Relaxed structures from a DFT study of H at the coincidence interface of Rh(111) with Al-terminated α-Al2O3(0001)

They can include metastable forms and reference structures, such as a clean host or a free molecule. Learned potentials proposed many of the starting structures, and made any amorphous part.

A slab (Al32HO48Rh84), relaxed in r2SCAN with the first 28 atoms held:
165
Lattice="8.0621 4.6547 0 -8.0621 4.6547 0 0 0 35.74" pbc="T T F"
O 1.308 0.843 13.251
O 2.65 3.039 13.251
O 0.077 3.103 13.251
O -2.723 3.17 13.251
O 5.34 3.17 13.251
O -3.954 5.43 13.251
O -1.381 5.367 13.251
O 4.108 5.43 13.251
O 6.681 5.367 13.251
O 1.308 5.497 13.251
O 2.65 7.694 13.251
O 0.077 7.757 13.251
Al -1.342 2.328 13.843
Al -5.373 4.655 13.843
Al 2.689 4.655 13.843
Al -1.342 6.983 13.843
Rh 0.012 1.548 16.164
Rh 2.687 1.564 16.164
Rh -4.019 3.876 16.164
Rh -1.344 3.891 16.164
Rh 1.336 3.872 16.164
Rh 4.043 3.876 16.164
Rh 6.718 3.891 16.164
Rh -2.695 6.199 16.164
Rh 0.012 6.203 16.164
Rh 2.687 6.219 16.164
Rh 5.367 6.199 16.164
Rh 1.336 8.527 16.164
H 0.337 1.749 5.816
Al 4.013 6.968 6.444
Al -4.051 6.962 6.464
Al -0.008 4.673 6.564
O 2.544 1.536 6.71
O 0.029 1.584 6.709
O -1.455 3.839 6.68
O 1.388 3.753 6.703
O 6.601 3.856 6.731
O -3.99 3.968 6.691
O 4.035 3.967 6.665
O -2.643 6.088 6.681
O 5.436 6.125 6.687
O 2.566 6.158 6.66
O 0.029 6.323 6.707
O 1.389 8.455 6.747
Al -0.025 9.207 7.366
Al -1.403 2.352 7.636
Al -5.37 4.631 7.596
Al 2.682 4.65 7.614
Al -1.387 6.962 7.584
Al 5.339 4.618 7.814
Al 1.374 6.968 7.837
Al -2.707 4.65 7.878
Al 1.383 2.365 7.954
O -1.245 0.808 8.736
O -6.741 5.362 8.796
O 1.424 5.377 8.846
O 3.953 5.372 8.849
O -0.069 7.803 8.805
O -2.589 3.037 8.886
O -0.098 3.054 8.863
O -5.363 3.197 8.885
O 2.694 3.207 8.886
O -4.152 5.375 8.868
O -1.338 5.536 8.856
O -2.615 7.686 8.878
Al 0.007 4.678 9.795
Al -4.036 6.973 9.802
Al 4.034 6.957 9.789
Al 0 0.004 9.924
Al 2.695 4.651 10.246
Al -1.381 6.977 10.236
Al -1.34 2.379 10.274
Al -5.337 4.618 10.251
O 0.001 1.456 11.08
O 2.753 1.602 11.057
O -3.994 3.756 11.082
O 4.045 3.766 11.081
O -6.807 3.93 11.085
O 1.241 3.925 11.069
O 6.802 3.939 11.077
O -1.254 3.973 11.081
O 0.015 6.127 11.05
O -2.8 6.236 11.078
O 5.297 6.229 11.052
O 2.779 6.267 11.073
Al 1.349 2.333 12.124
Al -2.687 4.657 12.133
Al 5.37 4.652 12.124
Al 1.348 6.979 12.121
Al -4.029 2.327 12.375
Al 4.031 2.327 12.376
Al -8.061 4.654 12.421
Al 0.002 4.659 12.376
Rh -1.339 0.791 18.328
Rh -5.37 3.119 18.329
Rh -2.674 3.099 18.328
Rh -0.008 3.102 18.329
Rh 2.692 3.119 18.328
Rh -6.705 5.426 18.328
Rh -4.039 5.429 18.328
Rh -1.339 5.446 18.328
Rh 1.357 5.426 18.328
Rh 4.023 5.429 18.328
Rh -2.674 7.753 18.329
Rh -0.008 7.756 18.328
Rh 0.005 0.005 20.499
Rh -4.026 2.333 20.499
Rh -1.338 2.333 20.518
Rh 1.349 2.333 20.498
Rh 4.036 2.333 20.499
Rh -5.369 4.66 20.518
Rh -2.682 4.66 20.498
Rh 0.005 4.66 20.499
Rh 2.693 4.66 20.518
Rh 5.38 4.66 20.498
Rh -1.338 6.987 20.518
Rh 1.349 6.987 20.498
Rh -2.68 1.559 22.709
Rh 0.008 1.559 22.709
Rh 2.695 1.56 22.709
Rh -6.711 3.886 22.709
Rh -4.022 3.886 22.709
Rh -1.336 3.887 22.709
Rh 1.351 3.886 22.709
Rh 4.04 3.886 22.709
Rh 6.726 3.887 22.709
Rh -2.68 6.214 22.709
Rh 0.008 6.214 22.709
Rh 2.695 6.215 22.709
Rh -1.333 0.786 24.914
Rh 1.354 0.785 24.914
Rh -5.364 3.114 24.914
Rh -2.677 3.113 24.914
Rh 0.01 3.113 24.914
Rh 2.698 3.114 24.914
Rh 5.385 3.113 24.914
Rh -4.021 5.44 24.914
Rh -1.333 5.441 24.914
Rh 1.354 5.44 24.914
Rh 4.041 5.44 24.914
Rh 0.01 7.768 24.914
Rh 0.011 0.011 27.089
Rh -4.02 2.338 27.089
Rh -1.333 2.338 27.095
Rh 1.355 2.338 27.089
Rh 4.042 2.338 27.089
Rh -5.364 4.665 27.095
Rh -2.676 4.665 27.089
Rh 0.011 4.665 27.089
Rh 2.698 4.665 27.095
Rh 5.386 4.665 27.089
Rh -1.333 6.993 27.095
Rh 1.355 6.993 27.089
Rh -2.677 1.562 29.243
Rh 0.01 1.562 29.243
Rh 2.697 1.562 29.243
Rh -6.708 3.889 29.243
Rh -4.021 3.889 29.243
Rh -1.334 3.889 29.243
Rh 1.354 3.889 29.243
Rh 4.041 3.889 29.243
Rh 6.728 3.889 29.243
Rh -2.677 6.217 29.243
Rh 0.01 6.216 29.243
Rh 2.697 6.216 29.243

A slab (Al32HO48Rh84), relaxed in r2SCAN with the first 28 atoms held:
165
Lattice="8.0621 4.6547 0 -8.0621 4.6547 0 0 0 35.74" pbc="T T F"
O 1.308 0.843 13.251
O 2.65 3.039 13.251
O 0.077 3.103 13.251
O -2.723 3.17 13.251
O 5.34 3.17 13.251
O -3.954 5.43 13.251
O -1.381 5.367 13.251
O 4.108 5.43 13.251
O 6.681 5.367 13.251
O 1.308 5.497 13.251
O 2.65 7.694 13.251
O 0.077 7.757 13.251
Al -1.342 2.328 13.843
Al -5.373 4.655 13.843
Al 2.689 4.655 13.843
Al -1.342 6.983 13.843
Rh 0.012 1.548 16.164
Rh 2.687 1.564 16.164
Rh -4.019 3.876 16.164
Rh -1.344 3.891 16.164
Rh 1.336 3.872 16.164
Rh 4.043 3.876 16.164
Rh 6.718 3.891 16.164
Rh -2.695 6.199 16.164
Rh 0.012 6.203 16.164
Rh 2.687 6.219 16.164
Rh 5.367 6.199 16.164
Rh 1.336 8.527 16.164
Al 0.001 0.001 6.5
Al -4.03 2.328 6.5
Al 4.032 2.328 6.5
Al 0.001 4.656 6.5
O 2.576 1.532 6.707
O 0.039 1.661 6.707
O 1.419 3.792 6.707
O -1.455 3.859 6.707
O 6.607 3.859 6.707
O -3.991 3.988 6.707
O 4.07 3.988 6.707
O -2.611 6.12 6.707
O 5.451 6.12 6.707
O 2.576 6.186 6.707
O 0.039 6.315 6.707
O 1.42 8.447 6.707
Al -1.342 2.328 7.623
Al -5.373 4.655 7.623
Al 2.689 4.655 7.623
Al -1.342 6.983 7.623
Al 1.345 2.328 7.876
Al -2.686 4.655 7.876
Al 5.376 4.655 7.876
Al 1.345 6.983 7.876
O -1.342 0.876 8.884
O -2.6 3.054 8.884
O -0.085 3.055 8.884
O -5.373 3.203 8.884
O 2.689 3.203 8.884
O -6.631 5.381 8.884
O -4.116 5.382 8.884
O 1.431 5.381 8.884
O 3.946 5.382 8.884
O -1.342 5.531 8.884
O -2.6 7.708 8.884
O -0.085 7.709 8.884
Al 0.001 0.001 9.773
Al -4.03 2.328 9.773
Al 4.032 2.328 9.773
Al 0.001 4.655 9.773
Al -1.342 2.328 10.22
Al -5.373 4.655 10.22
Al 2.689 4.655 10.22
Al -1.342 6.983 10.22
O 0.011 1.448 11.09
O 2.774 1.613 11.09
O -4.02 3.776 11.09
O 4.042 3.776 11.09
O -1.257 3.94 11.09
O 1.25 3.923 11.09
O 6.805 3.94 11.09
O 0.011 6.103 11.09
O -2.781 6.251 11.09
O 2.774 6.268 11.09
O 5.281 6.251 11.09
O 1.25 8.578 11.09
Al 1.345 2.328 12.083
Al -2.686 4.655 12.083
Al 5.376 4.656 12.083
Al 1.345 6.983 12.083
Al 0.001 0.001 12.347
Al -4.03 2.328 12.347
Al 4.033 2.328 12.347
Al 0.001 4.655 12.347
Rh -1.342 0.789 18.325
Rh -5.373 3.117 18.325
Rh -2.676 3.095 18.324
Rh -0.011 3.098 18.325
Rh 2.689 3.117 18.325
Rh -6.707 5.423 18.323
Rh -4.043 5.426 18.325
Rh -1.342 5.444 18.324
Rh 1.355 5.423 18.324
Rh 4.02 5.426 18.324
Rh -2.677 7.75 18.324
Rh -0.011 7.753 18.325
Rh 0.001 0.001 20.497
Rh -4.03 2.328 20.496
Rh -1.343 2.328 20.515
Rh 1.344 2.328 20.497
Rh 4.031 2.328 20.497
Rh -5.374 4.655 20.515
Rh -2.687 4.655 20.495
Rh 0 4.655 20.496
Rh 2.688 4.655 20.513
Rh 5.375 4.655 20.495
Rh -1.343 6.983 20.513
Rh 1.344 6.983 20.497
Rh -2.685 1.552 22.707
Rh 0.002 1.553 22.706
Rh 2.689 1.553 22.706
Rh -6.717 3.881 22.707
Rh -4.029 3.881 22.707
Rh -1.341 3.881 22.707
Rh 1.345 3.88 22.708
Rh 4.032 3.88 22.706
Rh 6.72 3.881 22.706
Rh -2.687 6.207 22.707
Rh 0.001 6.209 22.706
Rh 2.689 6.209 22.707
Rh -1.341 0.779 24.913
Rh 1.346 0.778 24.913
Rh -5.374 3.106 24.913
Rh -2.688 3.107 24.906
Rh 0.001 3.104 24.913
Rh 2.69 3.105 24.913
Rh 5.381 3.107 24.905
Rh -4.03 5.433 24.913
Rh -1.341 5.433 24.91
Rh 1.346 5.429 24.906
Rh 4.032 5.432 24.91
Rh 0.003 7.76 24.913
Rh 0.003 0.003 27.094
Rh -4.028 2.33 27.085
Rh -1.34 2.328 27.09
Rh 1.345 2.329 27.094
Rh 4.031 2.328 27.084
Rh -5.374 4.658 27.1
Rh -2.686 4.656 27.084
Rh 0.003 4.657 27.085
Rh 2.688 4.657 27.091
Rh 5.377 4.655 27.085
Rh -1.343 6.985 27.091
Rh 1.345 6.987 27.084
Rh -4.018 3.872 29.242
Rh -1.343 3.884 29.238
Rh 1.344 3.896 29.242
Rh 4.03 3.884 29.239
Rh 6.704 3.872 29.242
Rh -2.684 6.205 29.239
Rh -0.004 6.207 29.239
Rh 2.691 6.206 29.238
Rh 5.372 6.204 29.239
Rh -0.027 1.568 29.266
Rh 2.715 1.569 29.266
Rh 1.344 8.503 29.266
H 1.34 0.775 30.212

A slab (Al32HO48Rh84), relaxed in r2SCAN with the first 28 atoms held:
165
Lattice="8.0621 4.6547 0 -8.0621 4.6547 0 0 0 35.74" pbc="T T F"
O 1.308 0.843 13.251
O 2.65 3.039 13.251
O 0.077 3.103 13.251
O -2.723 3.17 13.251
O 5.34 3.17 13.251
O -3.954 5.43 13.251
O -1.381 5.367 13.251
O 4.108 5.43 13.251
O 6.681 5.367 13.251
O 1.308 5.497 13.251
O 2.65 7.694 13.251
O 0.077 7.757 13.251
Al -1.342 2.328 13.843
Al -5.373 4.655 13.843
Al 2.689 4.655 13.843
Al -1.342 6.983 13.843
Rh 0.012 1.548 16.164
Rh 2.687 1.564 16.164
Rh -4.019 3.876 16.164
Rh -1.344 3.891 16.164
Rh 1.336 3.872 16.164
Rh 4.043 3.876 16.164
Rh 6.718 3.891 16.164
Rh -2.695 6.199 16.164
Rh 0.012 6.203 16.164
Rh 2.687 6.219 16.164
Rh 5.367 6.199 16.164
Rh 1.336 8.527 16.164
Al 0.001 0.001 6.5
Al -4.03 2.328 6.5
Al 4.032 2.328 6.5
Al 0.001 4.656 6.5
O 2.576 1.532 6.708
O 0.039 1.661 6.708
O 1.419 3.793 6.708
O -1.455 3.859 6.708
O 6.607 3.859 6.708
O -3.991 3.988 6.708
O 4.07 3.988 6.708
O -2.611 6.12 6.708
O 5.451 6.12 6.708
O 2.576 6.186 6.707
O 0.039 6.315 6.708
O 1.42 8.447 6.708
Al -1.342 2.328 7.623
Al -5.373 4.656 7.623
Al 2.689 4.655 7.623
Al -1.342 6.983 7.623
Al 1.345 2.328 7.876
Al -2.686 4.655 7.876
Al 5.376 4.655 7.876
Al 1.345 6.983 7.876
O -1.342 0.876 8.885
O -2.6 3.054 8.885
O -0.085 3.055 8.885
O -5.373 3.204 8.885
O 2.689 3.203 8.885
O -6.631 5.381 8.885
O -4.116 5.382 8.885
O 1.431 5.381 8.885
O 3.946 5.382 8.885
O -1.342 5.531 8.885
O -2.6 7.708 8.885
O -0.085 7.709 8.885
Al 0.001 0.001 9.773
Al -4.03 2.328 9.773
Al 4.032 2.328 9.773
Al 0.001 4.655 9.773
Al -1.342 2.328 10.22
Al -5.373 4.655 10.22
Al 2.689 4.655 10.22
Al -1.342 6.983 10.22
O 0.011 1.448 11.09
O 2.774 1.613 11.091
O -4.02 3.776 11.09
O 4.042 3.776 11.091
O -1.257 3.94 11.09
O 1.25 3.923 11.09
O 6.805 3.94 11.091
O 0.011 6.103 11.09
O -2.781 6.251 11.09
O 2.774 6.268 11.091
O 5.281 6.251 11.09
O 1.25 8.578 11.091
Al 1.345 2.328 12.083
Al -2.686 4.655 12.083
Al 5.376 4.656 12.083
Al 1.345 6.983 12.083
Al 0.001 0.001 12.347
Al -4.03 2.328 12.347
Al 4.033 2.328 12.347
Al 0.001 4.655 12.347
Rh -1.342 0.79 18.324
Rh -5.373 3.117 18.325
Rh -2.676 3.096 18.324
Rh -0.011 3.099 18.323
Rh 2.689 3.117 18.325
Rh -6.707 5.423 18.325
Rh -4.042 5.426 18.325
Rh -1.342 5.444 18.325
Rh 1.355 5.423 18.325
Rh 4.02 5.426 18.324
Rh -2.676 7.751 18.325
Rh -0.011 7.753 18.325
Rh 0.001 0.002 20.497
Rh -4.03 2.329 20.497
Rh -1.343 2.329 20.514
Rh 1.344 2.329 20.496
Rh 4.032 2.328 20.497
Rh -5.374 4.656 20.513
Rh -2.686 4.656 20.496
Rh 0.001 4.656 20.497
Rh 2.688 4.656 20.513
Rh 5.376 4.657 20.496
Rh -1.343 6.984 20.513
Rh 1.344 6.984 20.496
Rh -2.684 1.555 22.706
Rh 0.002 1.555 22.706
Rh 2.691 1.554 22.707
Rh -6.715 3.881 22.707
Rh -4.027 3.881 22.706
Rh -1.341 3.881 22.706
Rh 1.344 3.881 22.706
Rh 4.032 3.881 22.706
Rh 6.721 3.883 22.706
Rh -2.685 6.21 22.707
Rh 0.002 6.21 22.707
Rh 2.689 6.208 22.706
Rh -1.341 0.779 24.914
Rh 1.346 0.78 24.911
Rh -5.373 3.108 24.909
Rh -2.684 3.107 24.914
Rh 0.003 3.107 24.914
Rh 2.692 3.108 24.908
Rh 5.378 3.105 24.909
Rh -4.03 5.434 24.908
Rh -1.34 5.433 24.911
Rh 1.349 5.434 24.908
Rh 4.035 5.434 24.911
Rh 0.003 7.759 24.908
Rh 0.002 0.005 27.085
Rh -4.026 2.331 27.086
Rh -1.341 2.331 27.1
Rh 1.344 2.331 27.086
Rh 4.034 2.331 27.085
Rh -5.371 4.658 27.089
Rh -2.683 4.656 27.085
Rh 0.002 4.656 27.086
Rh 2.69 4.658 27.089
Rh 5.379 4.66 27.085
Rh -1.341 6.986 27.089
Rh 1.346 6.985 27.085
Rh 2.689 1.556 29.238
Rh -6.719 3.881 29.238
Rh -4.043 3.888 29.235
Rh 1.359 3.889 29.236
Rh 4.034 3.88 29.239
Rh -2.688 6.208 29.238
Rh 0.003 6.209 29.238
Rh 2.688 6.211 29.239
Rh -1.343 8.521 29.235
Rh 0.026 1.539 29.275
Rh -1.343 3.911 29.275
Rh 5.351 6.194 29.274
H -1.336 2.333 30.212

A slab (Al32HO48Rh84), relaxed in r2SCAN with the first 28 atoms held:
165
Lattice="8.0621 4.6547 0 -8.0621 4.6547 0 0 0 35.74" pbc="T T F"
O 1.308 0.843 13.251
O 2.65 3.039 13.251
O 0.077 3.103 13.251
O -2.723 3.17 13.251
O 5.34 3.17 13.251
O -3.954 5.43 13.251
O -1.381 5.367 13.251
O 4.108 5.43 13.251
O 6.681 5.367 13.251
O 1.308 5.497 13.251
O 2.65 7.694 13.251
O 0.077 7.757 13.251
Al -1.342 2.328 13.843
Al -5.373 4.655 13.843
Al 2.689 4.655 13.843
Al -1.342 6.983 13.843
Rh 0.012 1.548 16.164
Rh 2.687 1.564 16.164
Rh -4.019 3.876 16.164
Rh -1.344 3.891 16.164
Rh 1.336 3.872 16.164
Rh 4.043 3.876 16.164
Rh 6.718 3.891 16.164
Rh -2.695 6.199 16.164
Rh 0.012 6.203 16.164
Rh 2.687 6.219 16.164
Rh 5.367 6.199 16.164
Rh 1.336 8.527 16.164
Al 0.001 0.001 6.5
Al -4.03 2.328 6.5
Al 4.032 2.328 6.5
Al 0.001 4.655 6.5
O 2.576 1.531 6.708
O 0.04 1.661 6.708
O 1.42 3.793 6.708
O -1.455 3.859 6.708
O 6.607 3.859 6.708
O -3.991 3.988 6.708
O 4.071 3.988 6.708
O -2.611 6.12 6.708
O 5.451 6.12 6.708
O 2.576 6.186 6.708
O 0.04 6.315 6.708
O 1.42 8.447 6.708
Al -1.342 2.328 7.623
Al -5.373 4.655 7.623
Al 2.689 4.655 7.623
Al -1.342 6.983 7.623
Al 1.345 2.328 7.876
Al -2.686 4.655 7.876
Al 5.376 4.655 7.876
Al 1.345 6.983 7.876
O -1.342 0.876 8.885
O -2.6 3.054 8.885
O -0.085 3.054 8.885
O -5.373 3.203 8.885
O 2.689 3.203 8.885
O -6.631 5.381 8.885
O -4.116 5.382 8.885
O 1.431 5.381 8.885
O 3.946 5.382 8.885
O -1.342 5.531 8.885
O -2.6 7.708 8.885
O -0.085 7.709 8.885
Al 0.001 0.001 9.773
Al -4.03 2.328 9.773
Al 4.032 2.328 9.773
Al 0.001 4.655 9.773
Al -1.342 2.328 10.22
Al -5.373 4.655 10.22
Al 2.689 4.655 10.22
Al -1.342 6.983 10.22
O 0.011 1.448 11.09
O 2.774 1.613 11.091
O -4.02 3.775 11.09
O 4.042 3.775 11.091
O -1.257 3.94 11.091
O 1.25 3.923 11.09
O 6.805 3.94 11.091
O 0.011 6.103 11.09
O -2.781 6.251 11.09
O 2.774 6.268 11.091
O 5.281 6.251 11.09
O 1.25 8.578 11.091
Al 1.345 2.328 12.083
Al -2.686 4.655 12.083
Al 5.376 4.656 12.083
Al 1.345 6.983 12.083
Al 0.001 0.001 12.347
Al -4.03 2.328 12.347
Al 4.033 2.328 12.347
Al 0.001 4.655 12.347
Rh -1.343 0.789 18.324
Rh -5.374 3.116 18.325
Rh -2.678 3.095 18.324
Rh -0.012 3.098 18.324
Rh 2.688 3.116 18.325
Rh -6.708 5.422 18.324
Rh -4.043 5.425 18.325
Rh -1.343 5.443 18.325
Rh 1.354 5.422 18.325
Rh 4.019 5.425 18.324
Rh -2.677 7.749 18.324
Rh -0.012 7.752 18.324
Rh -1.345 2.326 20.512
Rh 1.342 2.326 20.496
Rh 4.03 2.326 20.496
Rh -5.376 4.654 20.514
Rh -2.689 4.654 20.496
Rh -0.001 4.653 20.496
Rh 2.686 4.654 20.514
Rh 5.373 4.654 20.495
Rh 8.061 4.653 20.495
Rh -1.345 6.981 20.514
Rh 1.342 6.981 20.496
Rh 4.03 6.981 20.497
Rh 2.685 1.55 22.707
Rh -0.001 1.55 22.705
Rh -4.031 3.877 22.707
Rh -1.345 3.878 22.705
Rh 1.341 3.877 22.707
Rh 4.03 3.877 22.705
Rh 6.717 3.878 22.705
Rh -2.689 6.206 22.708
Rh 0 6.206 22.707
Rh 2.687 6.204 22.707
Rh 5.373 6.205 22.705
Rh 1.343 8.532 22.705
Rh -2.689 3.102 24.911
Rh -0.001 3.102 24.91
Rh 2.687 3.103 24.911
Rh -6.718 5.429 24.91
Rh -4.033 5.429 24.911
Rh -1.345 5.429 24.911
Rh 1.343 5.429 24.911
Rh 4.029 5.429 24.911
Rh 6.717 5.429 24.906
Rh -2.688 7.755 24.911
Rh -0.002 7.755 24.911
Rh 2.686 7.758 24.911
Rh -1.345 2.335 27.081
Rh 1.347 2.329 27.082
Rh 4.031 2.327 27.086
Rh 5.366 4.649 27.075
Rh -5.379 4.654 27.092
Rh -2.689 4.65 27.086
Rh -0.002 4.65 27.086
Rh 2.688 4.654 27.092
Rh -1.346 6.973 27.089
Rh 1.34 6.982 27.086
Rh 4.023 6.983 27.083
Rh 0.006 9.303 27.075
H 6.714 5.426 28.632
Rh -4.038 3.887 29.24
Rh -1.348 3.886 29.247
Rh 1.343 3.887 29.24
Rh 4.017 3.87 29.247
Rh -5.367 6.2 29.24
Rh -2.7 6.195 29.24
Rh 0.004 6.195 29.24
Rh 2.672 6.2 29.24
Rh 1.348 8.525 29.247
Rh 0.072 1.593 29.29
Rh 5.295 6.248 29.291
Rh -1.348 8.442 29.292

A slab (Al32HO48Rh84), relaxed in r2SCAN with the first 28 atoms held:
165
Lattice="8.0621 4.6547 0 -8.0621 4.6547 0 0 0 35.74" pbc="T T F"
O 1.308 0.843 13.251
O 2.65 3.039 13.251
O 0.077 3.103 13.251
O -2.723 3.17 13.251
O 5.34 3.17 13.251
O -3.954 5.43 13.251
O -1.381 5.367 13.251
O 4.108 5.43 13.251
O 6.681 5.367 13.251
O 1.308 5.497 13.251
O 2.65 7.694 13.251
O 0.077 7.757 13.251
Al -1.342 2.328 13.843
Al -5.373 4.655 13.843
Al 2.689 4.655 13.843
Al -1.342 6.983 13.843
Rh 0.012 1.548 16.164
Rh 2.687 1.564 16.164
Rh -4.019 3.876 16.164
Rh -1.344 3.891 16.164
Rh 1.336 3.872 16.164
Rh 4.043 3.876 16.164
Rh 6.718 3.891 16.164
Rh -2.695 6.199 16.164
Rh 0.012 6.203 16.164
Rh 2.687 6.219 16.164
Rh 5.367 6.199 16.164
Rh 1.336 8.527 16.164
Al 0.001 0.001 6.5
Al -4.03 2.328 6.5
Al 4.032 2.328 6.5
Al 0.001 4.655 6.5
O 2.576 1.531 6.708
O 0.039 1.661 6.708
O 1.42 3.793 6.708
O -1.455 3.859 6.708
O 6.607 3.859 6.708
O -3.992 3.988 6.708
O 4.071 3.988 6.708
O -2.611 6.12 6.708
O 5.451 6.12 6.708
O 2.576 6.186 6.708
O 0.04 6.315 6.708
O 1.42 8.447 6.708
Al -1.342 2.328 7.623
Al -5.373 4.655 7.623
Al 2.689 4.655 7.623
Al -1.342 6.983 7.623
Al 1.345 2.328 7.876
Al -2.686 4.655 7.876
Al 5.376 4.655 7.876
Al 1.345 6.983 7.876
O -1.342 0.876 8.885
O -2.6 3.054 8.885
O -0.085 3.055 8.885
O -5.373 3.203 8.885
O 2.689 3.203 8.885
O -6.631 5.381 8.885
O -4.116 5.382 8.885
O 1.431 5.381 8.885
O 3.946 5.382 8.885
O -1.342 5.531 8.885
O -2.6 7.708 8.885
O -0.085 7.709 8.885
Al 0.001 0.001 9.773
Al -4.03 2.328 9.773
Al 4.032 2.328 9.773
Al 0.001 4.655 9.773
Al -1.342 2.328 10.22
Al -5.373 4.655 10.22
Al 2.689 4.655 10.22
Al -1.342 6.983 10.22
O 0.011 1.448 11.09
O 2.774 1.613 11.09
O -4.02 3.775 11.09
O 4.042 3.776 11.09
O -1.257 3.94 11.09
O 1.25 3.923 11.09
O 6.805 3.94 11.09
O 0.011 6.103 11.09
O -2.781 6.251 11.09
O 2.774 6.268 11.09
O 5.281 6.251 11.09
O 1.25 8.578 11.09
Al 1.345 2.328 12.083
Al -2.686 4.655 12.083
Al 5.376 4.656 12.083
Al 1.345 6.983 12.083
Al 0.001 0.001 12.347
Al -4.03 2.328 12.347
Al 4.033 2.328 12.347
Al 0.001 4.655 12.347
Rh -1.345 0.791 18.325
Rh -5.376 3.118 18.325
Rh -2.679 3.097 18.325
Rh -0.014 3.099 18.322
Rh 2.686 3.118 18.325
Rh -6.71 5.424 18.325
Rh -4.045 5.426 18.324
Rh -1.345 5.445 18.325
Rh 1.352 5.424 18.325
Rh 4.017 5.426 18.324
Rh -2.679 7.751 18.324
Rh -0.014 7.754 18.324
Rh -0.004 0.003 20.497
Rh -4.035 2.33 20.496
Rh -1.348 2.33 20.514
Rh 1.339 2.33 20.496
Rh 4.027 2.33 20.496
Rh -5.379 4.657 20.513
Rh -2.692 4.657 20.496
Rh -0.004 4.657 20.497
Rh 2.683 4.657 20.514
Rh 5.37 4.657 20.495
Rh -1.348 6.985 20.513
Rh 1.339 6.985 20.495
Rh -2.692 1.556 22.707
Rh -0.005 1.557 22.706
Rh 2.682 1.557 22.706
Rh -6.723 3.885 22.706
Rh -4.035 3.883 22.706
Rh -1.348 3.884 22.706
Rh 1.338 3.883 22.706
Rh 4.026 3.883 22.706
Rh 6.713 3.885 22.706
Rh -2.691 6.211 22.706
Rh -0.004 6.211 22.707
Rh 2.682 6.211 22.706
Rh -1.348 0.783 24.913
Rh 1.338 0.782 24.913
Rh -5.38 3.11 24.91
Rh -2.691 3.11 24.913
Rh -0.006 3.109 24.913
Rh 2.682 3.111 24.912
Rh 5.37 3.109 24.91
Rh -4.04 5.438 24.905
Rh -1.349 5.436 24.913
Rh 1.34 5.435 24.912
Rh 4.029 5.438 24.905
Rh -0.005 7.76 24.905
Rh -0.007 0.008 27.083
Rh -4.037 2.332 27.084
Rh -1.349 2.335 27.1
Rh 1.336 2.335 27.093
Rh 4.024 2.333 27.084
Rh -5.38 4.662 27.09
Rh -2.692 4.66 27.083
Rh -0.007 4.66 27.093
Rh 2.68 4.661 27.089
Rh 5.367 4.662 27.084
Rh -1.349 6.989 27.09
Rh 1.336 6.989 27.083
Rh -6.724 3.884 29.236
Rh -4.043 3.882 29.237
Rh 4.024 3.882 29.238
Rh 6.705 3.884 29.238
Rh -5.37 6.204 29.24
Rh -2.695 6.215 29.236
Rh -0.01 6.228 29.24
Rh 2.677 6.215 29.238
Rh 5.351 6.204 29.241
Rh -0.009 1.526 29.266
Rh -1.381 3.901 29.265
Rh 1.361 3.9 29.265
H -0.013 3.108 30.213
